Relaxed surfaces of PrMgGe (P4/nmm)

Miller indices refer to the conventional cell with roughly a = 4.4 Å, c = 7.6 Å. A slab's termination, or an adsorbate's site, needn't be the most stable one. Unless it was free, the lattice is the bulk crystal's, which may come from another functional.

A (001) slab (4 Ge, 4 Mg and 4 Pr atoms, net moment 3.6 μB), relaxed in r2SCAN:
12
Lattice="4.3216 0 0 0 4.3216 0 0 0 28.7563" pbc="T T F"
Pr 3.241 3.241 7.8
Ge 1.08 1.08 8.606
Mg 3.241 1.08 10.474
Mg 1.08 3.241 10.474
Ge 3.241 3.241 12.326
Pr 1.08 1.08 13.211
Pr 3.241 3.241 15.545
Ge 1.08 1.08 16.43
Mg 3.241 1.08 18.282
Mg 1.08 3.241 18.282
Ge 3.241 3.241 20.15
Pr 1.08 1.08 20.956

A (111) slab (8 Ge, 8 Mg and 8 Pr atoms, net moment 4 μB), relaxed in r2SCAN:
24
Lattice="6.1116 0 0 3.0558 8.317 0 0 0 25.6132" pbc="T T F"
Ge 6.112 1.222 7.947
Pr 3.056 1.855 8.241
Mg 4.592 7.218 8.32
Mg 7.631 7.218 8.32
Pr 6.112 4.078 9.003
Ge 3.056 5.012 9.228
Ge 3.056 0.026 10.666
Pr 6.112 0.859 11.002
Mg 4.58 6.099 11.33
Mg 7.643 6.099 11.33
Pr 3.056 3.002 11.83
Ge 6.112 3.892 12.132
Ge 3.056 7.129 13.481
Pr 6.112 8.018 13.783
Mg 4.587 4.921 14.283
Mg 7.636 4.921 14.283
Pr 6.112 1.845 14.611
Ge 3.056 2.677 14.947
Ge 6.112 6.008 16.385
Pr 3.056 6.942 16.61
Mg 1.537 3.802 17.293
Mg 4.575 3.802 17.293
Pr 3.056 0.848 17.372
Ge 6.112 1.481 17.666

A (112) slab (10 Ge, 10 Mg and 10 Pr atoms, net moment 6.1 μB), relaxed in r2SCAN:
30
Lattice="6.1116 0 0 0 9.8583 0 0 0 26.1387" pbc="T T F"
Pr 0 2.995 7.919
Mg 1.517 6.13 8.106
Mg 4.595 6.13 8.106
Ge 3.056 8.465 8.335
Ge 3.056 3.84 8.393
Pr 0 8.999 8.767
Pr 3.056 1.102 10.064
Ge 0 1.826 10.703
Mg 1.533 4.231 10.665
Mg 4.578 4.231 10.665
Ge 0 6.581 10.67
Pr 3.056 7.244 11.167
Pr 0 9.07 12.59
Ge 3.056 4.609 13.024
Mg 1.536 2.281 13.069
Mg 4.576 2.281 13.069
Ge 3.056 9.81 13.115
Pr 0 5.35 13.548
Pr 3.056 7.175 14.972
Ge 0 2.735 15.435
Mg 1.533 0.33 15.474
Mg 4.578 0.33 15.474
Ge 0 7.838 15.469
Pr 3.056 3.459 16.075
Pr 0 5.421 17.372
Ge 3.056 0.721 17.746
Ge 3.056 5.954 17.804
Mg 1.517 8.289 18.032
Mg 4.595 8.289 18.032
Pr 0 1.566 18.219

A (110) slab (8 Ge, 8 Mg and 8 Pr atoms, net moment 4.3 μB), relaxed in r2SCAN with the first 12 atoms held:
24
Lattice="6.1116 0 0 0 7.7353 0 0 0 26.2553" pbc="T T F"
Ge 0 1.79 10.836
Pr 3.056 2.73 10.836
Pr 0 5.005 10.836
Ge 3.056 5.946 10.836
Mg 1.528 0 12.364
Mg 4.584 0 12.364
Ge 3.056 1.79 13.892
Pr 0 2.73 13.892
Pr 3.056 5.005 13.892
Ge 0 5.946 13.892
Mg 1.528 0 15.42
Mg 4.584 0 15.42
Ge 3.056 1.96 7.852
Pr 0 2.725 7.854
Pr 3.056 5.01 7.854
Ge 0 5.776 7.852
Mg 1.528 0 9.124
Mg 4.584 0 9.124
Ge 0 1.861 16.946
Pr 3.056 2.711 16.87
Pr 0 5.024 16.87
Ge 3.056 5.874 16.946
Mg 1.528 0 18.511
Mg 4.584 0 18.511
